Relaxed structures: amorphous La oxynitride with 20% N

A learned potential made each cell by melting and quenching, and DFT then relaxed it at 0 K.

A cell of the glass, with its volume free (La41N11O45), relaxed in r2SCAN+rVV10:
97
Lattice="12.1015 0 0 0 12.1015 0 0 0 12.1015" pbc="T T T"
O 3.506 8.864 0.175
O 4.093 11.911 0.195
La 5.698 7.933 0.273
O 0.737 3.168 0.386
La 5.388 1.465 0.716
O 4.48 5.983 0.848
La 8.12 10.814 0.873
La 11.806 0.959 1.255
O 10.079 2.533 1.354
La 11.313 4.526 1.404
La 2.271 6.975 1.451
La 6.345 4.484 1.568
La 9.22 7.452 1.582
N 11.814 7.314 1.767
O 1.641 11.321 1.801
La 2.524 3.074 1.989
O 6.109 9.455 1.976
La 12.093 9.713 2.273
O 9.475 9.57 2.407
La 4.089 10.641 2.394
N 7.305 6.32 2.532
O 5.389 0.408 2.722
O 4.711 3.309 2.876
O 7.6 3.055 3.042
N 1.789 5.073 2.999
O 2.303 8.576 3.043
N 0.745 2.043 3.28
O 10.78 11.955 3.315
La 9.61 1.938 3.771
O 10.651 4.502 3.763
La 6.553 8.158 4.045
La 11.813 6.863 4.207
La 8.375 5.023 4.357
La 4.014 5.144 4.397
La 6.07 1.856 4.491
O 9.551 7.123 4.543
O 4.72 10.024 4.627
O 11.76 9.182 4.659
La 9.503 10.178 4.699
La 0.613 3.599 4.855
O 8.063 0.021 5.031
La 0.437 0.24 5.012
N 4.833 7.172 5.159
La 3.013 8.682 5.274
O 5.262 3.678 5.709
O 10.99 2.014 5.821
O 8.195 2.822 5.81
O 7.69 9.074 5.934
O 2.41 4.759 6.083
O 1.751 10.601 6.109
O 1.855 1.645 6.294
O 7.413 5.903 6.286
La 6.12 10.836 6.391
O 10.732 11.128 6.615
O 5.05 0.874 6.654
O 11.888 7.016 6.73
La 9.322 6.983 7.07
La 9.033 0.801 7.183
La 3.602 2.954 7.209
La 0.024 9.426 7.231
La 5.547 6.954 7.487
La 7.182 3.851 7.586
O 3.025 7.65 7.554
La 2.902 11.802 7.698
La 11.147 3.247 8.015
La 1.489 5.988 7.963
O 7.652 11.323 8.227
O 4.972 4.79 8.344
N 9.43 4.926 8.392
N 4.7 10.353 8.414
O 7.669 7.428 8.685
O 7.499 1.946 8.844
O 1.287 3.799 8.761
O 10.465 9.02 9.145
O 1.401 10.45 9.097
O 3.596 1.5 9.203
N 10.482 1.472 9.193
La 5.852 0.395 9.43
La 8.132 9.451 9.505
La 3.342 8.676 9.595
La 11.267 11.477 10.04
O 1.411 7.12 10.099
O 5.064 7.201 10.101
La 8.407 5.825 10.378
La 1.875 2.453 10.55
La 4.702 4.867 10.668
La 8.783 1.935 11.008
La 11.557 7.799 11.037
O 0.796 0.543 11.21
N 6.871 4.292 11.277
N 7.083 0.428 11.509
La 2.203 10.858 11.669
N 8.125 8.701 11.789
O 3.717 3.063 11.917
O 10.142 5.928 11.892
O 0.054 9.776 11.92
O 9.972 12.002 11.875

A cell of the glass, with its volume free (La41N11O45), relaxed in r2SCAN+rVV10:
97
Lattice="12.2092 0 0 0 12.2092 0 0 0 12.2092" pbc="T T T"
O 4.741 1.539 0.033
N 0.369 6.932 0.121
N 6.035 4.821 0.165
O 9.229 5.122 0.33
La 1.96 8.778 0.43
O 6.78 11.293 0.501
O 9.571 8.325 0.561
La 4.888 6.631 0.985
O 8.613 2.344 1.167
La 1.595 2.544 1.306
La 6.545 1.211 1.418
La 11.102 5.808 1.585
O 0.44 10.032 1.652
La 5.274 9.952 1.66
O 12.164 0.734 1.856
La 7.667 4.585 2.046
O 3.389 8.201 2.289
N 12.033 3.77 2.486
La 10.249 1.927 2.838
La 9.682 8.715 2.8
O 5.383 11.825 2.974
O 5.826 5.894 3.056
N 7.168 9.228 3.09
O 2.816 2.793 3.198
O 8.779 6.478 3.21
O 5.948 2.765 3.393
La 0.53 11.336 3.533
O 11.539 7.185 3.687
La 1.635 7.365 3.724
O 8.968 3.68 3.867
N 8.579 0.743 4.152
La 4.431 4.505 4.232
La 3.976 0.958 4.293
N 10.796 10.28 4.408
La 6.889 7.459 4.524
La 7.093 11.145 4.5
La 0.867 3.349 4.717
O 2.262 5.444 4.757
N 11.993 1.101 5.045
La 9.926 5.397 5.051
O 2.631 11.321 5.087
La 7.431 2.503 5.235
O 4.814 7.073 5.688
O 1.492 8.295 5.832
La 10.121 12.171 5.82
O 2.585 2.126 5.886
O 5.563 0.843 5.983
O 9.165 7.494 6.092
La 11.298 8.757 6.051
O 5.445 3.998 6.24
O 11.923 5.018 6.402
La 4.074 9.22 6.392
N 6.414 9.747 6.404
La 1.363 0.191 6.776
O 8.834 4.207 6.827
La 1.677 6.141 7.09
O 8.324 0.757 7.391
N 11.585 10.681 7.544
La 3.977 2.526 7.663
La 5.044 5.874 7.769
La 8.019 8.567 7.921
La 6.226 11.774 7.949
O 3.375 7.756 8.175
La 7.633 2.915 8.541
O 3.018 4.641 8.464
La 10.524 5.45 8.471
La 1.263 9.364 8.629
O 4.148 10.515 8.626
N 2.38 1.087 8.705
N 0.268 7.267 8.781
O 6.388 7.377 8.987
O 5.385 1.451 9.22
O 7.756 10.449 9.343
La 9.739 12.041 9.327
O 6.067 4.49 9.371
O 9.302 7.336 9.596
O 8.912 4.364 9.774
La 0.985 2.345 10.014
O 11.814 4.304 10.016
La 4.662 8.661 10.089
O 8.521 1.601 10.184
La 3.72 0.045 10.617
O 11.277 1.173 10.599
La 1.531 5.797 10.622
La 7.56 5.985 10.78
O 0.827 9.787 10.789
La 11.037 8.264 10.943
La 4.714 3.488 11.046
O 10.159 10.616 11.106
La 9.822 3.018 11.411
O 3.385 7.126 11.365
O 2.332 3.775 11.58
O 1.761 0.831 11.694
La 8.025 9.769 11.674
O 3.861 10.145 11.822
O 6.224 8.115 11.967
La 12.103 11.658 12.093

A cell of the glass, with its volume free (La41N11O45), relaxed in r2SCAN+rVV10:
97
Lattice="12.0578 0 0 0 12.0578 0 0 0 12.0578" pbc="T T T"
O 11.101 11.462 0.155
O 4.123 5.695 0.315
O 8.113 9.074 0.28
La 3.23 0.52 0.475
La 9.608 1.39 0.48
O 4.52 2.481 0.577
O 2.238 10.071 0.553
O 11.469 7.886 0.685
N 7.327 6.067 0.835
O 7.862 2.974 0.92
La 6.349 10.418 1.024
La 2.997 4.084 1.629
O 10.189 4.987 1.551
La 9.273 7.49 1.571
La 0.053 9.774 1.622
O 7.859 0.087 1.954
O 1.045 5.288 2.025
O 1.79 1.971 2.079
La 6.127 1.713 2.286
La 5.451 6.845 2.288
O 3.169 7.393 2.31
N 4.459 11.95 2.319
O 5.653 4.258 2.646
La 3.37 9.707 2.707
O 10.036 9.527 2.821
La 8.279 4.398 2.862
La 11.786 3.529 2.969
N 5.82 9.152 3.065
La 9.492 11.716 3.542
N 9.705 2.275 3.593
N 0.983 8.902 3.746
La 1.707 6.73 4.047
O 9.072 6.804 4.002
La 3.043 1.306 4.067
O 2.776 3.712 4.438
La 5.707 10.998 4.591
N 5.521 1.694 4.674
O 5.068 6.576 4.75
O 12.047 4.917 4.754
O 3.295 11.062 4.818
La 10.617 8.578 4.942
La 5.079 4.241 5.021
O 7.946 11.615 5.185
La 7.191 7.566 5.311
O 11.214 10.918 5.296
La 7.773 1.954 5.626
N 7.618 4.313 5.553
La 1.533 10.115 5.768
O 1.618 1.194 6.056
La 10.06 5.008 6.087
O 2.312 7.965 6.161
O 8.845 8.905 6.42
O 5.874 9.361 6.35
La 11.451 0.802 6.563
La 1.485 3.826 6.573
O 11.142 7.108 6.842
O 11.102 3.085 6.923
La 4.393 7.376 7.063
O 4.646 5.004 7.272
La 7.519 10.604 7.455
O 7.091 6.94 7.649
O 8.08 1.084 7.841
O 1.903 5.664 7.786
La 3.048 0.743 7.969
La 6.867 4.729 8.115
O 1.931 10.365 8.176
La 1.057 7.707 8.345
O 9.294 4.942 8.41
La 9.423 7.53 8.456
O 5.29 11.717 8.465
N 2.441 2.855 8.663
N 11.647 0.739 8.859
La 9.783 2.454 8.954
O 3.598 7.976 9.203
O 11.148 9.131 9.299
O 7.879 9.387 9.38
La 3.209 5.014 9.578
La 4.167 10.224 9.917
La 0.455 10.961 9.905
La 6.613 1.004 9.952
O 7.473 3.204 10.034
O 5.71 5.521 10.014
O 2.466 0.19 10.225
O 1.398 6.695 10.424
La 0.962 2.279 10.458
O 8.572 0.257 10.823
O 9.351 6.94 10.776
La 6.75 7.576 10.783
La 9.498 10.078 10.914
N 10.744 3.091 11.088
La 8.999 4.75 11.279
O 5.262 11.801 11.382
O 1.838 4.085 11.532
N 5.052 8.801 11.78
La 3.011 7.707 11.885
La 5.974 4.251 11.967
La 0.042 5.669 12.028

A cell of the glass, with its volume free (La41N11O45), relaxed in r2SCAN+rVV10:
97
Lattice="12.0502 0 0 0 12.0502 0 0 0 12.0502" pbc="T T T"
O 0.251 4.376 0.014
O 7.249 10.394 0.025
O 9.081 5.359 0.129
La 4.983 1.935 0.289
O 10.208 8.595 0.371
La 11.3 6.422 0.724
La 5.93 5.38 1.004
La 7.901 8.335 0.982
La 5.03 10.357 1.135
O 10.055 1.822 1.436
N 6.873 3.177 1.43
O 3.663 5.587 1.415
La 2.92 7.779 1.598
La 0.096 9.952 1.581
La 8.373 12.027 1.568
O 2.579 2.99 1.691
O 5.389 7.94 1.839
O 0.522 0.258 1.867
La 0.044 3.038 1.925
N 5.114 0.437 2.267
O 2.72 10.201 2.3
O 10.082 10.718 2.501
N 11.032 4.941 2.82
O 7.267 9.896 2.778
O 8.068 6.973 2.943
N 0.517 7.988 2.867
La 2.696 0.668 2.975
La 8.757 4.694 3.055
La 3.215 4.5 3.535
O 5.592 4.962 3.524
O 8.054 0.781 3.67
La 6.225 2.538 3.678
La 11.035 0.366 3.888
O 0.648 2.047 3.96
O 3.474 7.306 4.041
La 5.752 7.315 4.029
La 9.201 9.068 4.022
O 3.91 2.436 4.372
La 6.029 11.103 4.358
La 11.858 6.385 4.516
La 1.954 9.226 4.483
O 0.25 10.817 4.826
O 3.55 11.238 5.11
N 8.403 3.635 5.209
O 1.635 4.946 5.211
O 8.427 10.62 5.421
O 9.604 7.373 5.624
O 5.797 9.055 5.709
O 6.068 0.896 5.753
La 12.047 3.139 5.903
La 8.411 1.099 5.962
O 1.011 7.762 6.189
N 10.76 1.136 6.44
La 3.884 1.235 6.4
La 8.809 5.142 6.812
O 1.626 1.902 6.943
N 11.202 5.182 7.172
La 3.94 9.643 7.202
La 0.478 11.649 7.206
La 2.152 6.002 7.28
La 7.584 9.593 7.381
La 10.971 7.799 7.592
O 2.829 11.607 8.155
O 8.187 11.893 8.173
O 4.324 2.606 8.299
O 11.932 9.708 8.548
N 3.114 7.775 8.557
O 6.56 5.974 8.671
N 5.579 9.84 8.775
La 9.853 1.426 8.88
N 8.924 8.504 8.937
O 8.718 3.943 9.004
La 2.149 2.281 9.112
O 0.041 0.711 9.223
La 6.084 3.729 9.215
O 1.755 4.602 9.262
La 11.439 4.67 9.572
N 11.321 6.93 9.912
La 5.104 7.813 9.91
La 8.479 6.436 10.005
La 1.325 8.198 10.149
La 6.864 11.611 10.118
La 10.299 9.804 10.35
La 2.867 11.133 10.45
O 6.888 1.913 10.654
O 10.742 2.604 10.659
O 9.571 12.018 10.971
O 2.274 1.268 11.179
O 4.879 4.217 11.177
O 0.613 10.378 11.347
O 4.838 11.86 11.354
O 6.769 7.045 11.476
O 3.587 9.041 11.499
La 11.861 0.78 11.61
La 2.487 4.617 11.757
La 8.734 3.045 11.85
O 1.541 6.855 12.022
